Relaxed structures from a DFT study of interstitial H in amorphous In-Sn-Zn oxide (In:Sn:Zn = 3:1:2)

They can include metastable forms and reference structures, such as a clean host or a free molecule. Learned potentials proposed many of the starting structures, and made any amorphous part.

A periodic cell (HIn30O85Sn10Zn20, charge -1), relaxed in HSE06:
146
Lattice="12.2497 0 0 0 12.2497 0 0 0 12.2497" pbc="T T T"
In 2.154 6.302 0.053
In 11.355 6.379 0.241
O 2.395 8.424 0.175
O 9.35 5.792 0.273
O 5.388 8.553 0.266
O 9.909 11.219 0.354
In 5.3 6.309 0.646
In 7.514 12.169 0.706
O 8.913 1.507 0.815
In 9.553 3.574 0.799
O 5.448 4.089 0.821
O 8.296 8.655 0.927
Sn 10.243 9.315 1.149
H 12.066 9.611 1.189
O 2.482 11.485 1.155
O 1.434 2.569 1.437
O 5.491 11.459 1.36
O 4.034 1.537 1.478
In 3.483 3.515 1.461
O 0.604 5.571 1.55
O 3.512 5.926 1.616
In 10.674 0.771 1.683
In 1.799 9.605 1.811
Zn 8.576 6.774 1.923
Zn 5.276 9.615 1.882
O 10.662 7.438 1.965
O 11.028 2.851 2.2
O 6.555 6.278 2.278
O 0.07 11.939 2.3
Zn 6.677 4.205 2.392
O 8.576 4.324 2.477
In 1.783 0.805 2.569
Sn 0.454 3.898 2.716
O 3.628 9.272 2.883
O 7.441 12.129 2.896
In 5.276 0.568 3.03
O 9.854 10.019 3.06
O 5.922 2.602 3.354
O 2.594 4.104 3.351
Zn 11.705 7.561 3.534
O 0.551 9.276 3.531
In 3.101 6.119 3.614
O 6.358 9.128 3.625
Zn 8.007 10.288 3.71
O 10.29 0.532 3.932
O 3.301 1.036 3.97
O 0.781 2.3 4.01
O 8.701 6.853 3.977
In 11.524 10.975 4.026
In 6.618 7.039 4.238
O 11.456 4.517 4.343
O 1.28 6.724 4.254
In 9.219 4.797 4.401
Zn 8.41 0.583 4.468
O 4.503 7.228 4.666
Sn 4.6 9.35 4.7
O 5.012 11.414 4.724
In 11.114 2.245 4.83
O 6.771 4.909 4.87
Zn 1.637 8.499 4.974
O 0.917 11.894 4.966
O 9.127 2.793 5.225
Sn 6.091 3.06 5.241
In 2.486 2.578 5.253
Zn 2.975 11.838 5.265
O 11.156 7.438 5.401
O 2.837 9.881 5.487
O 8.133 11.032 5.585
O 6.884 1.23 5.741
Zn 0.264 5.681 5.681
Zn 9.201 7.482 5.912
O 4.321 3.276 6.03
O 1.876 4.378 6.155
O 7.211 7.636 6.346
O 9.118 5.513 6.422
O 11.361 10.696 6.446
In 6.18 11.537 6.508
O 2.418 0.916 6.737
O 12.041 1.933 6.724
O 5.05 9.566 6.737
O 1.515 8.019 6.918
In 11.759 8.699 6.903
Sn 0.604 12.154 6.905
Zn 3.599 4.956 6.982
In 7.058 5.605 6.995
In 8.39 2.123 7.138
O 6.763 3.47 7.145
O 9.752 0.62 7.412
In 9.294 10.823 7.446
Zn 3.089 9.371 7.459
O 9.732 8.646 7.628
O 12.127 5.561 7.695
O 5.067 5.943 7.65
Zn 6.49 8.789 7.844
Zn 1.108 3.938 7.883
Zn 10.22 5.152 7.895
O 1.982 10.97 8.084
O 5.028 0.303 8.178
O 7.238 10.686 8.187
O 9.717 3.27 8.447
Sn 11.096 1.791 8.549
In 5.473 2.458 8.466
O 2.487 5.239 8.692
O 0.046 0.239 8.826
O 3.419 2.563 8.785
In 1.342 6.948 8.835
In 2.979 0.486 8.883
O 7.293 1.475 8.986
O 7.481 5.601 9.024
O 12.106 8.483 8.986
O 2.67 8.598 9.334
O 0.244 3.106 9.455
Zn 1.157 9.927 9.546
In 5.565 6.256 9.646
O 10.014 10.481 9.558
O 10.235 6.074 9.705
Sn 10.249 8.461 9.711
O 5.786 8.438 9.752
In 6.332 11.817 9.794
Zn 8.576 2.348 10.13
O 5.443 3.923 10.056
Zn 11.705 4.814 10.119
O 10.06 1.157 10.181
In 3.399 4.127 10.151
O 8.436 7.925 10.201
O 4.348 11.029 10.583
Sn 8.487 5.767 10.705
O 2.482 0.96 10.943
O 0.64 6.269 10.853
In 3.936 8.942 10.944
Sn 10.872 11.734 10.863
O 0.288 10.653 11.028
O 3.992 6.314 11.076
O 8.16 3.765 11.319
O 7.299 10.736 11.34
O 6.143 1.054 11.54
O 6.8 6.537 11.5
Sn 7.147 8.729 11.478
Zn 6.253 3.036 11.64
O 10.795 8.292 11.643
In 0.725 2.646 11.659
O 11.325 4.008 11.866
O 2.385 4.058 11.871
Zn 1.313 11.953 11.945
O 11.943 0.866 12.045
In 4.184 0.16 12.186
